Relaxed point defects in SiGaSeAs (R3m)

Each is one defect in a periodic cell, named by the atoms that it adds and removes. Nearby atoms may have rearranged, and its site needn't be the most stable one. Unless it was free, the lattice is the bulk crystal's, which may come from another functional.

One interstitial As atom (As13Ga12Se12Si12, charge -2, atomic moments summing to 0.5 μB), loosely relaxed in r2SCAN+rVV10:
49
Lattice="-7.4068 2.1382 -7.978 -1.8517 -7.4836 -7.978 -9.2585 1.0691 7.978" pbc="T T T"
Ga -9.388 -5.049 -13.778
Se -7.472 -4.225 -12.479
Se -11.158 -4.246 -12.26
As -3.574 -6.627 -9.363
As -9.414 -3.17 -9.162
As -13.021 -3.236 -9.075
As -7.318 -0.204 -9.058
As -5.649 -3.264 -8.896
Si -14.847 -4.322 -8
Si -11.166 -4.28 -8.01
Si -7.654 -4.266 -8.004
Si -9.269 -1.096 -8.003
Si -5.591 -1.184 -7.807
As -4.832 -4.579 -7.033
Ga -12.989 -1.003 -5.675
Ga -14.852 -4.223 -5.622
Ga -11.099 -4.2 -5.614
Ga -7.366 -4.034 -5.588
Ga -9.299 -1.003 -5.604
Ga -5.682 -1.063 -5.406
Ga -3.942 -3.995 -4.907
Se -7.407 -6.302 -4.508
Se -13.001 -3.132 -4.47
Se -14.851 0.059 -4.526
Se -11.177 0.112 -4.507
Se -7.521 0.214 -4.487
Se -9.343 -3.105 -4.365
Se -3.732 0.086 -4.402
Se -1.787 -3.101 -4.31
Se -5.766 -2.922 -3.811
As -5.565 1.076 -1.175
As -9.248 -5.392 -1.126
As -11.116 -2.17 -1.133
As -7.4 -2.111 -1.105
As -3.677 -2.123 -1.121
As -9.315 1.048 -1.071
As -13.027 0.972 -0.98
Si -16.675 3.047 -0.168
Si -9.261 -3.211 -0.09
Si -5.553 -3.194 -0.085
Si -7.392 0.018 -0.058
Si -3.643 0.063 -0.126
Si -11.13 -0.074 0.03
Si -11.93 -3.987 0.256
Ga -9.355 -3.176 2.287
Ga -7.397 0.102 2.321
Ga -3.692 0.157 2.275
Ga -11.134 0.068 2.419
Se -9.242 1.14 3.542

One interstitial Se atom (As12Ga12Se13Si12, charge +2), relaxed in r2SCAN+rVV10:
49
Lattice="-7.4068 2.1382 -7.978 -1.8517 -7.4836 -7.978 -9.2585 1.0691 7.978" pbc="T T T"
Ga -9.171 -5.43 -13.452
Se -7.33 -4.254 -12.408
Se -11.005 -4.246 -12.341
As -5.578 -3.281 -9.169
As -12.915 -3.195 -9.2
As -9.209 -3.189 -9.079
As -7.39 -0.016 -9.144
As -3.704 -6.576 -8.538
Si -14.816 -4.255 -8.187
Si -11.089 -4.274 -8.064
Si -7.394 -4.306 -7.976
Si -9.042 -1.147 -7.856
Ga -14.83 -4.15 -5.815
Ga -5.64 -1.171 -5.762
Ga -11.092 -4.273 -5.663
Ga -3.674 -4.326 -5.672
Ga -7.406 -4.307 -5.56
Ga -12.918 -1.058 -5.621
Ga -9.163 -1.086 -5.456
Ga -11.173 2.186 -5.189
Se -12.978 -3.229 -4.535
Se -5.496 -3.236 -4.484
Se -1.879 -3.147 -4.537
Se -14.797 -0.015 -4.475
Se -9.265 -3.255 -4.394
Se -11.091 -0.069 -4.343
Se -7.286 -0.071 -4.313
Se -7.531 -6.36 -4.23
Se -2.641 -0.599 -2.331
As -9.322 -5.341 -1.179
As -11.07 -2.18 -1.247
As -12.956 1.055 -1.213
As -9.167 1.099 -1.207
As -7.414 -2.124 -1.131
As -5.496 1.021 -1.029
As -3.568 -2.049 -0.57
Si -14.792 -0.062 -0.153
Si -11.054 -0.009 -0.229
Si -5.621 -3.262 -0.086
Si -9.267 -3.225 -0.066
Si -12.933 -3.13 -0.128
Si -7.408 -0.001 -0.012
Si -16.48 3.063 0.107
Si -3.86 0.085 0.438
Ga -11.06 -0.012 2.133
Ga -9.266 -3.203 2.343
Ga -7.412 0.015 2.398
Se -12.999 1.105 3.051
Se -9.33 1.07 3.47

One interstitial Se atom (As12Ga12Se13Si12, charge -2), loosely relaxed in r2SCAN+rVV10:
49
Lattice="-7.4068 2.1382 -7.978 -1.8517 -7.4836 -7.978 -9.2585 1.0691 7.978" pbc="T T T"
Ga -9.24 -5.326 -13.615
Se -7.361 -4.263 -12.499
Se -11.011 -4.179 -12.361
As -3.74 -6.422 -9.117
As -12.993 -3.158 -9.066
As -5.662 -3.219 -9.08
As -9.276 -3.109 -9.061
As -7.444 0.003 -9.085
Si -14.862 -4.252 -8.108
Si -7.493 -4.285 -7.972
Si -11.126 -4.22 -8.017
Si -9.202 -1.038 -7.864
Si -14.036 -1.634 -7.525
Ga -14.781 -4.242 -5.734
Ga -3.664 -4.24 -5.692
Ga -7.381 -4.275 -5.594
Ga -11.076 -4.236 -5.616
Ga -5.509 -1.059 -5.636
Ga -9.09 -1.092 -5.494
Ga -12.91 -1.03 -5.546
Se -3.637 0.032 -4.55
Se -5.518 -3.197 -4.458
Se -7.409 -6.402 -4.368
Se -12.946 -3.244 -4.424
Se -14.819 0.017 -4.375
Se -11.015 0.041 -4.434
Se -7.277 0.065 -4.361
Se -9.23 -3.232 -4.346
Se -3.139 -2.463 -2.469
As -11.275 -2.066 -1.261
As -9.333 -5.356 -1.205
As -7.395 -2.141 -1.152
As -13.04 1.068 -1.202
As -9.221 1.12 -1.128
As -5.555 1.063 -1.049
Si -9.375 -3.145 -0.272
As -3.908 -2.197 -0.274
Si -11.155 0.05 -0.175
Si -13.03 -3.193 -0.104
Si -14.831 -0.006 -0.049
Si -7.424 -0.032 -0.025
Si -3.679 0.118 0.1
Ga -8.902 -3.358 2.041
Ga -11.085 0.026 2.203
Ga -7.372 -0.023 2.378
Ga -3.635 0.123 2.476
Se -10.905 -2.176 3.159
Se -9.263 1.071 3.46
Si -9.29 1.08 7.913

One interstitial Se atom (As12Ga12Se13Si12, charge -4), loosely relaxed in r2SCAN+rVV10:
49
Lattice="-7.4068 2.1382 -7.978 -1.8517 -7.4836 -7.978 -9.2585 1.0691 7.978" pbc="T T T"
Ga -9.23 -5.289 -13.513
Se -11.084 -4.202 -12.406
Se -7.331 -4.222 -12.406
As -9.26 -3.183 -9.217
As -5.35 -3.173 -9.241
As -3.6 -6.373 -8.973
As -12.924 -3.173 -9.046
As -7.325 -0.065 -8.851
Si -7.292 -4.44 -8.438
Si -14.748 -4.268 -7.97
Si -18.445 -4.295 -7.908
Si -11.023 -4.228 -7.95
Si -3.718 -4.236 -7.886
Si -9.185 -1.196 -7.822
Si -5.47 -1.203 -7.784
Ga -8.27 -4.845 -6.312
Se -7.142 -2.74 -6.295
Ga -10.687 -4.252 -5.56
Ga -14.697 -4.2 -5.592
Ga -12.791 -1.032 -5.611
Ga -3.839 -4.117 -5.459
Ga -9.071 -1.276 -5.404
Ga -5.444 -1.128 -5.288
Se -7.313 -6.285 -4.455
Se -12.843 -3.169 -4.503
Se -1.726 -3.185 -4.488
Se -14.688 -0.018 -4.441
Se -11.028 0.131 -4.448
Se -7.356 0.153 -4.288
Se -3.5 0.157 -4.329
Se -9.511 -3.032 -3.839
Se -5.105 -3.016 -3.819
As -5.437 0.793 -1.419
As -7.343 -2.128 -1.093
As -9.211 -5.356 -1.045
As -11.09 -2.111 -0.956
As -3.525 -2.148 -1.036
As -12.913 1.082 -1.034
As -9.188 1.099 -1.012
Si -9.179 -3.202 -0.009
Si -5.449 -3.161 -0.031
Si -7.269 0.034 -0.034
Si -3.638 -0.008 -0.038
Si -11.065 0.059 0.046
Ga -9.144 -3.166 2.362
Ga -7.241 0.004 2.384
Ga -11.024 0.069 2.419
Ga -3.687 0.095 2.354
Se -9.123 1.057 3.543

One interstitial Se atom (As12Ga12Se13Si12, charge -3, atomic moments summing to 0.4 μB), loosely relaxed in r2SCAN+rVV10:
49
Lattice="-7.4068 2.1382 -7.978 -1.8517 -7.4836 -7.978 -9.2585 1.0691 7.978" pbc="T T T"
Ga -9.26 -5.366 -13.559
Se -7.403 -4.298 -12.369
Se -11.08 -4.244 -12.408
As -9.402 -3.092 -9.27
As -12.887 -3.109 -8.992
As -3.626 -6.31 -8.947
Si -7.189 -4.055 -8.894
As -7.278 -0.019 -8.925
Si -18.454 -4.254 -7.949
Si -14.713 -4.173 -7.929
Si -11.023 -4.199 -7.885
Si -9.171 -1.13 -7.942
Se -6.796 -3.553 -6.72
Ga -8.553 -4.975 -6.091
Ga -14.75 -4.223 -5.556
Ga -9.147 -1.276 -5.553
Ga -11.089 -4.242 -5.478
Ga -3.791 -4.139 -5.473
Ga -5.383 -1.184 -5.481
Ga -12.873 -1.022 -5.548
Se -7.325 -0.04 -4.468
Se -1.741 -3.208 -4.405
Se -10.983 0.015 -4.429
Se -7.37 -6.452 -4.291
Se -12.956 -3.144 -4.349
Se -14.739 -0.071 -4.278
Se -3.589 0.094 -4.346
Se -9.302 -3.234 -4.176
Se -5.273 -3.043 -3.983
As -14.249 -1.857 -1.427
As -5.48 1.01 -1.17
As -9.185 -5.31 -1.019
As -7.307 -2.024 -1.016
As -3.544 -2.047 -0.977
As -9.169 1.141 -0.958
As -12.805 1.173 -1.015
As -10.952 -2.098 -0.944
Si -5.455 -3.109 0.021
Si -14.599 -0.008 0.049
Si -9.071 -3.179 0.063
Si -12.875 -3.077 0.082
Si -11.01 0.054 0.076
Si -3.65 0.096 0.051
Si -7.303 0.152 0.15
Ga -9.15 -3.208 2.438
Ga -3.722 0.054 2.435
Ga -7.346 -0.075 2.533
Ga -11.055 0.019 2.46
Se -9.227 1.06 3.657

Ga in place of one Si atom (As12Ga13Se12Si11, charge -3), loosely relaxed in r2SCAN+rVV10:
48
Lattice="-7.4068 2.1382 -7.978 -1.8517 -7.4836 -7.978 -9.2585 1.0691 7.978" pbc="T T T"
Ga -9.263 -5.352 -13.505
Se -11.133 -4.291 -12.275
Se -7.383 -4.301 -12.295
As -3.76 -6.328 -9.14
As -5.601 -3.104 -9.09
As -7.41 0.037 -9.088
As -12.96 -3.164 -9.039
As -9.287 -3.171 -9.04
Si -14.84 -4.191 -7.978
Si -11.127 -4.243 -7.968
Si -7.41 -4.2 -7.981
Si -3.765 -4.228 -8.02
Si -9.228 -1.013 -8.013
Si -5.62 -1.016 -7.963
Ga -1.877 -7.383 -7.934
Ga -2.905 -4.684 -5.866
Ga -14.844 -4.23 -5.585
Ga -11.103 -4.231 -5.587
Ga -7.321 -4.19 -5.575
Ga -5.578 -1.14 -5.56
Ga -13.018 -1.003 -5.592
Ga -9.242 -1.027 -5.611
Se -7.414 -6.378 -4.452
Se -5.46 -3.245 -4.469
Se -14.888 -0.024 -4.458
Se -11.118 0.05 -4.465
Se -12.959 -3.163 -4.434
Se -9.254 -3.166 -4.436
Se -7.416 -0.059 -4.356
Se -3.73 0.047 -4.435
Se -1.852 -3.047 -4.168
As -9.226 -5.25 -1.099
As -11.12 -2.074 -1.102
As -7.387 -2.066 -1.093
As -3.707 -2.071 -1.058
As -12.984 1.125 -1.009
As -9.296 1.093 -1.025
As -5.59 1.13 -1.04
Si -5.56 -3.15 -0.005
Si -9.249 -3.144 -0.008
Si -7.419 0.032 0.023
Si -3.686 0.094 -0.026
Si -11.143 0.01 0.051
Ga -9.655 -3.361 2.316
Ga -7.426 -0.028 2.417
Ga -3.663 0.083 2.378
Ga -11.126 -0.018 2.459
Se -9.252 1.134 3.562

Ga in place of one As atom (As11Ga13Se12Si12, charge -2), loosely relaxed in r2SCAN+rVV10:
48
Lattice="-7.4068 2.1382 -7.978 -1.8517 -7.4836 -7.978 -9.2585 1.0691 7.978" pbc="T T T"
Ga -9.273 -5.364 -13.686
Se -7.418 -4.275 -12.454
Se -11.096 -4.286 -12.4
As -7.416 -0.016 -9.066
As -3.719 -6.429 -9.047
As -12.933 -3.224 -9.014
As -9.258 -3.223 -9.003
As -5.559 -3.213 -9.024
Si -14.916 -4.223 -8.083
Si -9.243 -1.066 -7.979
Si -11.106 -4.28 -7.921
Si -7.398 -4.274 -7.939
Ga -14.815 -4.277 -5.691
Ga -3.687 -4.287 -5.6
Ga -12.963 -1.072 -5.588
Ga -9.245 -1.06 -5.591
Ga -5.561 -1.063 -5.599
Ga -11.108 -4.274 -5.524
Ga -7.407 -4.276 -5.541
Se -7.389 -6.421 -4.371
Se -12.985 -3.203 -4.4
Se -9.244 -3.184 -4.362
Se -5.534 -3.204 -4.41
Se -1.854 -3.217 -4.396
Se -14.815 -0.023 -4.398
Se -11.103 0.003 -4.411
Se -7.398 0.013 -4.412
Se -3.723 0.014 -4.415
Ga -9.255 -5.327 -1.482
As -11.099 -2.119 -1.065
As -3.706 -2.135 -1.06
As -7.411 -2.106 -1.031
As -12.934 1.066 -1.046
As -9.269 1.068 -1.007
As -5.578 1.082 -1.026
Si -11.005 -6.373 -0.125
Si -9.258 -3.32 -0.09
Si -12.94 -3.221 -0.023
Si -5.561 -3.216 -0.006
Si -14.811 0.011 -0.021
Si -11.134 -0.025 0.03
Si -3.706 0.007 0.004
Si -7.411 0.001 0.054
Ga -9.269 -3.19 2.3
Ga -11.12 -0.001 2.416
Ga -3.698 0.003 2.39
Ga -7.411 -0.004 2.451
Se -9.273 1.066 3.628

Ga in place of one As atom (As11Ga13Se12Si12, charge -1, atomic moments summing to 0.5 μB), relaxed in r2SCAN+rVV10:
48
Lattice="-7.4068 2.1382 -7.978 -1.8517 -7.4836 -7.978 -9.2585 1.0691 7.978" pbc="T T T"
Ga -9.288 -5.369 -13.696
Se -7.417 -4.278 -12.523
Se -11.088 -4.283 -12.41
As -3.772 -6.419 -9.083
As -12.894 -3.212 -9.056
As -7.444 -0.065 -9.078
As -9.251 -3.235 -9.017
As -5.557 -3.207 -9.035
Si -14.774 -4.293 -8.07
Si -9.259 -1.105 -7.962
Si -11.092 -4.283 -7.937
Si -7.391 -4.268 -7.94
Ga -14.786 -4.295 -5.679
Ga -3.691 -4.285 -5.611
Ga -12.967 -1.074 -5.592
Ga -9.25 -1.077 -5.567
Ga -5.552 -1.06 -5.604
Ga -11.099 -4.278 -5.535
Ga -7.405 -4.274 -5.541
Se -7.397 -6.41 -4.357
Se -12.975 -3.209 -4.409
Se -5.53 -3.199 -4.416
Se -1.847 -3.227 -4.417
Se -14.823 -0.016 -4.416
Se -11.112 0.004 -4.415
Se -7.397 0.017 -4.43
Se -3.718 0.012 -4.407
Se -9.246 -3.205 -4.344
As -11.121 -2.094 -1.096
As -7.376 -2.068 -1.078
As -12.932 1.045 -1.092
Ga -9.253 -5.342 -1.022
As -3.698 -2.136 -1.048
As -9.272 1.069 -1.024
As -5.581 1.096 -1.037
Si -9.249 -3.166 -0.106
Si -12.945 -3.218 -0.032
Si -5.561 -3.214 -0.013
Si -14.807 0.012 -0.025
Si -11.137 -0.013 0.018
Si -7.407 0.02 0.04
Si -3.732 0.012 0.008
Ga -9.262 -3.176 2.289
Ga -11.127 -0.006 2.413
Ga -7.402 0.005 2.437
Ga -3.705 0.012 2.402
Se -9.269 1.061 3.612
Si -9.301 1.035 7.845

Ga in place of one Se atom (As12Ga13Se11Si12, charge +1), loosely relaxed in r2SCAN+rVV10:
48
Lattice="-7.4068 2.1382 -7.978 -1.8517 -7.4836 -7.978 -9.2585 1.0691 7.978" pbc="T T T"
Ga -9.207 -5.148 -13.386
Se -11.28 -4.252 -12.424
Ga -7.623 -4.576 -11.468
As -3.658 -6.407 -9.066
As -9.194 -3.251 -9.1
As -12.978 -3.213 -9.089
As -5.578 -3.209 -9.095
As -7.392 0.07 -9.044
Si -11.107 -4.304 -8.072
Si -9.253 -1.065 -8.099
Si -14.834 -4.24 -7.952
Si -7.374 -4.258 -7.935
Si -18.483 -4.231 -7.913
Ga -11.082 -4.294 -5.659
Ga -9.266 -1.094 -5.683
Ga -3.708 -4.271 -5.593
Ga -16.475 -1.475 -5.627
Ga -12.911 -1.062 -5.628
Ga -5.565 -1.018 -5.611
Ga -7.369 -4.266 -5.529
Ga -14.944 -3.87 -5.499
Se -7.443 -6.449 -4.452
Se -1.73 -3.365 -4.504
Se -9.259 -3.197 -4.46
Se -14.802 -0.042 -4.488
Se -11.079 0.018 -4.493
Se -7.456 0.001 -4.507
Se -3.759 0.161 -4.485
Se -12.852 -3.184 -4.446
Se -5.52 -3.14 -4.407
As -9.269 -5.389 -1.155
As -3.703 -2.139 -1.191
As -7.411 -2.165 -1.115
As -11.107 -2.144 -1.066
As -9.295 1.038 -1.133
As -5.563 1.139 -1.103
As -12.954 1.1 -1.046
Si -9.255 -3.283 -0.074
Si -5.529 -3.208 -0.064
Si -7.428 -0.016 -0.095
Si -3.691 -0.01 -0.112
Si -12.977 -3.205 -0.03
Si -14.819 0.004 -0.041
Si -11.123 -0.017 0.001
Ga -7.425 -0.028 2.331
Ga -3.763 -0.004 2.298
Ga -11.123 -0.014 2.409
Se -9.255 1.056 3.515

Ga in place of one Se atom (As12Ga13Se11Si12, charge +3), loosely relaxed in r2SCAN+rVV10:
48
Lattice="-7.4068 2.1382 -7.978 -1.8517 -7.4836 -7.978 -9.2585 1.0691 7.978" pbc="T T T"
Ga -8.967 -5.171 -13.673
Se -10.978 -4.279 -12.47
Ga -7.479 -4.4 -10.929
As -3.691 -6.406 -9.119
As -12.943 -3.191 -9.121
As -7.393 0.018 -9.104
As -5.638 -3.265 -8.989
As -9.208 -3.236 -8.936
Si -14.863 -4.251 -8.185
Si -11.146 -4.307 -8.016
Si -9.245 -1.019 -8.029
Si -7.412 -4.276 -7.757
Ga -15.005 -4.201 -5.75
Ga -11.138 -4.267 -5.594
Ga -3.725 -4.269 -5.608
Ga -12.974 -1.072 -5.637
Ga -5.559 -1.094 -5.624
Ga -9.24 -1.018 -5.594
Ga -7.424 -4.286 -5.371
Se -1.801 -3.276 -4.503
Se -13.094 -3.227 -4.512
Se -14.912 -0.12 -4.505
Se -7.331 0.124 -4.504
Se -3.738 0.071 -4.52
Se -7.385 -6.488 -4.37
Se -9.311 -3.151 -4.379
Se -5.523 -3.18 -4.359
Se -11.125 -0.008 -4.442
As -9.255 -5.336 -1.347
As -11.144 -2.13 -1.152
As -7.397 -2.123 -1.151
As -3.696 -2.127 -1.146
As -12.965 1.049 -1.147
As -9.266 1.063 -1.127
As -5.556 1.123 -0.93
Si -11.033 -6.363 -0.167
Si -9.268 -3.258 -0.208
Si -12.956 -3.227 -0.053
Si -5.549 -3.197 -0.072
Si -14.82 0.002 -0.075
Si -11.118 -0.009 -0.065
Si -7.452 -0.026 -0.036
Si -3.641 -0.019 -0.035
Ga -9.294 -3.394 2.225
Ga -11.092 0.004 2.345
Ga -7.405 -0.034 2.392
Ga -3.643 -0.008 2.389
Se -9.257 1.064 3.532

Ga in place of one Se atom (As12Ga13Se11Si12, charge -1), loosely relaxed in r2SCAN+rVV10:
48
Lattice="-7.4068 2.1382 -7.978 -1.8517 -7.4836 -7.978 -9.2585 1.0691 7.978" pbc="T T T"
Ga -9.163 -4.896 -13.56
Se -11.231 -4.211 -12.389
Ga -7.431 -4.672 -11.425
As -3.738 -6.394 -9.084
As -12.956 -3.215 -9.081
As -7.423 0.038 -9.087
As -9.237 -3.224 -9.046
As -5.593 -3.222 -9.048
Si -14.827 -4.266 -7.988
Si -11.11 -4.306 -8.004
Si -3.72 -4.28 -7.979
Si -12.954 -1.085 -7.996
Si -9.252 -1.053 -8.015
Si -7.412 -4.295 -7.921
Ga -16.66 -1.744 -5.677
Ga -11.057 -4.287 -5.609
Ga -3.728 -4.218 -5.571
Ga -14.925 -3.911 -5.579
Ga -12.949 -1.062 -5.587
Ga -9.222 -0.976 -5.61
Ga -5.576 -0.97 -5.635
Ga -7.396 -4.267 -5.532
Se -1.774 -3.306 -4.489
Se -12.864 -3.204 -4.45
Se -14.915 -0.197 -4.45
Se -7.364 0.242 -4.528
Se -3.745 0.155 -4.522
Se -7.466 -6.459 -4.437
Se -9.228 -3.138 -4.428
Se -5.565 -3.099 -4.418
Se -11.105 0.026 -4.415
As -9.256 -5.388 -1.219
As -11.121 -2.154 -1.072
As -7.41 -2.163 -1.098
As -3.708 -2.143 -1.115
As -9.265 1.032 -1.078
As -12.956 1.068 -1.082
As -5.602 1.026 -0.972
Si -9.256 -3.296 -0.056
Si -11.108 -6.368 -0.024
Si -14.84 0.014 -0.045
Si -11.126 -0.024 0.008
Si -3.691 -0.031 -0.002
Si -7.464 -0.073 0.052
Ga -11.121 -0.021 2.411
Ga -3.727 0.006 2.378
Ga -7.499 -0.142 2.451
Se -9.28 1.067 3.588

Ga in place of one Se atom (As12Ga13Se11Si12, charge -3), loosely relaxed in r2SCAN+rVV10:
48
Lattice="-7.4068 2.1382 -7.978 -1.8517 -7.4836 -7.978 -9.2585 1.0691 7.978" pbc="T T T"
Si -9.237 -5.335 -15.843
Ga -8.89 -5.133 -13.4
Se -11.145 -4.281 -12.433
Ga -7.375 -4.281 -11.626
As -9.28 -3.194 -9.114
As -5.544 -3.191 -9.095
As -7.403 0.041 -9.051
As -3.685 -6.424 -9.03
As -13.008 -3.221 -9.046
Si -7.412 -4.28 -8.067
Si -11.127 -4.291 -8.024
Si -3.701 -4.28 -7.978
Si -9.264 -1.054 -8.013
Si -5.567 -1.066 -7.977
Si -14.852 -4.27 -7.879
Ga -7.406 -4.273 -5.669
Ga -11.138 -4.288 -5.636
Ga -3.689 -4.286 -5.578
Ga -12.974 -1.082 -5.592
Ga -9.238 -1.052 -5.623
Ga -5.567 -1.045 -5.576
Ga -15.176 -4.09 -5.454
Ga -16.665 -1.475 -5.425
Se -7.437 -6.401 -4.493
Se -12.952 -3.229 -4.491
Se -9.258 -3.225 -4.495
Se -5.589 -3.22 -4.461
Se -14.799 0.018 -4.457
Se -7.435 -0.005 -4.451
Se -3.691 -0.007 -4.473
Se -1.859 -3.192 -4.449
Se -11.106 -0.003 -4.446
As -9.271 -5.336 -1.073
As -11.101 -2.159 -1.077
As -7.433 -2.176 -1.086
As -3.725 -2.136 -1.101
As -5.569 1.043 -1.122
As -12.985 1.098 -1.07
As -9.283 1.057 -1.124
Si -5.565 -3.218 -0.01
Si -11.134 -0.014 -0.029
Si -7.433 -0.028 -0.038
Si -3.708 -0.01 -0.015
Si -9.264 -3.223 0.105
Ga -7.443 -0.036 2.349
Ga -11.149 -0.033 2.358
Ga -3.691 0.005 2.369
Se -9.28 1.06 3.518

Ga in place of one Se atom (As12Ga13Se11Si12, charge +2, atomic moments summing to 0.6 μB), loosely relaxed in r2SCAN+rVV10:
48
Lattice="-7.4068 2.1382 -7.978 -1.8517 -7.4836 -7.978 -9.2585 1.0691 7.978" pbc="T T T"
Ga -8.922 -5.127 -13.713
Se -10.959 -4.289 -12.475
Ga -7.4 -4.335 -10.942
As -3.709 -6.4 -9.128
As -12.936 -3.196 -9.133
As -7.396 -0.002 -9.129
As -5.623 -3.246 -8.955
As -9.214 -3.226 -8.941
Si -14.863 -4.253 -8.196
Si -11.143 -4.302 -8.004
Si -9.243 -1.016 -8.014
Si -7.418 -4.283 -7.765
Ga -15.006 -4.214 -5.78
Ga -12.978 -1.074 -5.652
Ga -11.14 -4.269 -5.59
Ga -3.722 -4.277 -5.601
Ga -5.567 -1.077 -5.603
Ga -9.226 -0.99 -5.589
Ga -7.427 -4.29 -5.385
Se -1.798 -3.29 -4.491
Se -13.109 -3.23 -4.525
Se -14.932 -0.158 -4.516
Se -3.738 0.086 -4.502
Se -7.325 0.168 -4.494
Se -7.389 -6.497 -4.381
Se -5.524 -3.182 -4.36
Se -9.308 -3.141 -4.386
Se -11.134 -0.004 -4.445
As -9.262 -5.338 -1.36
As -7.395 -2.119 -1.162
As -11.152 -2.128 -1.146
As -3.69 -2.125 -1.147
As -12.97 1.035 -1.141
As -9.264 1.064 -1.111
As -5.564 1.111 -0.942
Si -11.053 -6.38 -0.176
Si -9.266 -3.258 -0.207
Si -5.547 -3.201 -0.081
Si -12.951 -3.232 -0.033
Si -14.828 0.015 -0.04
Si -11.12 -0.01 -0.047
Si -7.45 -0.031 -0.017
Si -3.651 -0.017 -0.029
Ga -9.322 -3.457 2.212
Ga -7.424 -0.057 2.402
Ga -11.1 -0.006 2.361
Ga -3.633 -0.002 2.384
Se -9.264 1.063 3.547

Ga in place of one Se atom (As12Ga13Se11Si12, charge -2, atomic moments summing to 0.5 μB), loosely relaxed in r2SCAN+rVV10:
48
Lattice="-7.4068 2.1382 -7.978 -1.8517 -7.4836 -7.978 -9.2585 1.0691 7.978" pbc="T T T"
Si -9.273 -5.352 -15.832
Ga -9.062 -5.227 -13.384
Se -11.189 -4.281 -12.403
Ga -7.388 -4.269 -11.96
As -9.267 -3.21 -9.127
As -5.553 -3.208 -9.1
As -3.686 -6.425 -9.039
As -13.01 -3.216 -9.038
As -7.408 0.037 -9.047
Si -11.121 -4.291 -8.036
Si -7.413 -4.279 -8.047
Si -3.706 -4.281 -7.986
Si -12.979 -1.078 -7.974
Si -9.264 -1.075 -8.029
Si -5.569 -1.078 -7.992
Si -14.83 -4.281 -7.856
Ga -7.388 -4.26 -5.653
Ga -11.112 -4.286 -5.645
Ga -3.698 -4.297 -5.582
Ga -12.976 -1.081 -5.577
Ga -9.25 -1.086 -5.636
Ga -5.569 -1.054 -5.587
Ga -15.003 -4.184 -5.41
Ga -16.677 -1.275 -5.394
Se -7.433 -6.384 -4.48
Se -9.247 -3.237 -4.481
Se -11.094 0.001 -4.457
Se -12.888 -3.219 -4.444
Se -5.569 -3.209 -4.449
Se -1.893 -3.166 -4.431
Se -7.452 -0.057 -4.439
Se -3.686 -0.049 -4.442
Se -14.777 0.07 -4.434
As -11.094 -2.164 -1.074
As -7.447 -2.177 -1.063
As -3.732 -2.143 -1.095
As -12.983 1.1 -1.062
As -9.281 1.053 -1.124
As -5.568 1.069 -1.141
As -9.275 -5.34 -0.984
Si -7.421 -0.016 -0.051
Si -11.131 -0.017 -0.032
Si -3.718 -0.002 -0.034
Si -9.274 -3.209 0.132
Ga -11.143 -0.023 2.347
Ga -7.42 -0.002 2.339
Ga -3.714 0.011 2.359
Se -9.278 1.061 3.507

Si in place of one Ga atom (As12Ga11Se12Si13, charge -1), loosely relaxed in r2SCAN+rVV10:
48
Lattice="-7.4068 2.1382 -7.978 -1.8517 -7.4836 -7.978 -9.2585 1.0691 7.978" pbc="T T T"
Se -10.996 -4.305 -12.464
Se -7.466 -4.316 -12.44
As -3.694 -6.389 -9.078
As -9.226 -3.169 -9.061
As -5.525 -3.192 -9.086
As -7.382 0 -9.066
As -12.921 -3.186 -9.036
Si -11.058 -4.258 -7.982
Si -7.381 -4.259 -8.002
Si -12.93 -1.05 -7.965
Si -14.759 -4.262 -7.936
Si -9.235 -1.023 -7.93
Si -8.437 1.555 -6.093
Ga -11.099 -4.275 -5.584
Ga -7.392 -4.272 -5.597
Ga -3.666 -4.272 -5.626
Ga -12.972 -1.077 -5.568
Ga -5.522 -1.05 -5.629
Ga -14.875 -4.23 -5.536
Ga -9.288 -1.099 -5.547
Se -7.39 0.087 -4.518
Se -7.417 -6.381 -4.371
Se -12.941 -3.21 -4.406
Se -9.243 -3.245 -4.381
Se -5.528 -3.196 -4.434
Se -1.844 -3.197 -4.428
Se -14.805 0.011 -4.404
Se -11.135 -0.022 -4.357
Se -3.691 -0.002 -4.414
As -11.055 -2.123 -1.075
As -7.366 -2.102 -1.066
As -12.917 1.106 -1.082
As -9.216 1.088 -1.071
As -5.515 1.097 -1.092
As -9.188 -5.313 -1.04
As -3.676 -2.108 -1.041
Si -11.064 -6.389 -0.037
Si -12.929 -3.188 -0.036
Si -9.204 -3.179 0.034
Si -14.773 0.009 -0.041
Si -11.077 0.014 -0.01
Si -7.353 0.036 0.003
Si -3.663 0.017 0.045
Ga -9.243 -3.292 2.435
Ga -11.109 0.003 2.382
Ga -7.386 0.007 2.404
Ga -3.711 -0.022 2.432
Se -9.26 1.065 3.561

Si in place of one Se atom (As12Ga12Se11Si13, charge -2), relaxed in r2SCAN+rVV10:
48
Lattice="-7.4068 2.1382 -7.978 -1.8517 -7.4836 -7.978 -9.2585 1.0691 7.978" pbc="T T T"
Si -9.248 -5.354 -15.854
Ga -9.044 -5.23 -13.427
Se -11.15 -4.289 -12.416
Si -7.396 -4.284 -12.016
As -9.279 -3.207 -9.115
As -5.536 -3.201 -9.097
As -3.68 -6.432 -9.032
As -13.006 -3.231 -9.04
As -7.4 0.026 -9.045
Si -7.408 -4.289 -8.074
Si -11.12 -4.296 -8.019
Si -3.7 -4.287 -7.982
Si -12.971 -1.092 -7.979
Si -9.259 -1.077 -8.012
Si -5.558 -1.08 -7.982
Si -14.835 -4.287 -7.877
Ga -7.405 -4.287 -5.675
Ga -11.125 -4.29 -5.63
Ga -3.696 -4.293 -5.584
Ga -12.969 -1.085 -5.583
Ga -9.247 -1.069 -5.622
Ga -5.564 -1.065 -5.583
Ga -15.028 -4.172 -5.459
Ga -16.668 -1.319 -5.45
Se -7.425 -6.409 -4.481
Se -9.247 -3.232 -4.484
Se -5.586 -3.232 -4.457
Se -12.928 -3.224 -4.449
Se -1.868 -3.193 -4.435
Se -14.795 0.02 -4.437
Se -11.1 -0.005 -4.439
Se -7.432 -0.031 -4.434
Se -3.691 -0.032 -4.447
As -11.09 -2.165 -1.065
As -7.43 -2.181 -1.071
As -3.721 -2.154 -1.092
As -5.564 1.035 -1.127
As -12.974 1.09 -1.065
As -9.275 1.052 -1.117
As -9.265 -5.349 -1.037
Si -11.123 -0.016 -0.022
Si -7.423 -0.027 -0.038
Si -3.707 -0.018 -0.024
Si -9.259 -3.225 0.101
Ga -7.427 -0.03 2.35
Ga -11.127 -0.024 2.365
Ga -3.698 -0.006 2.363
Se -9.262 1.059 3.527
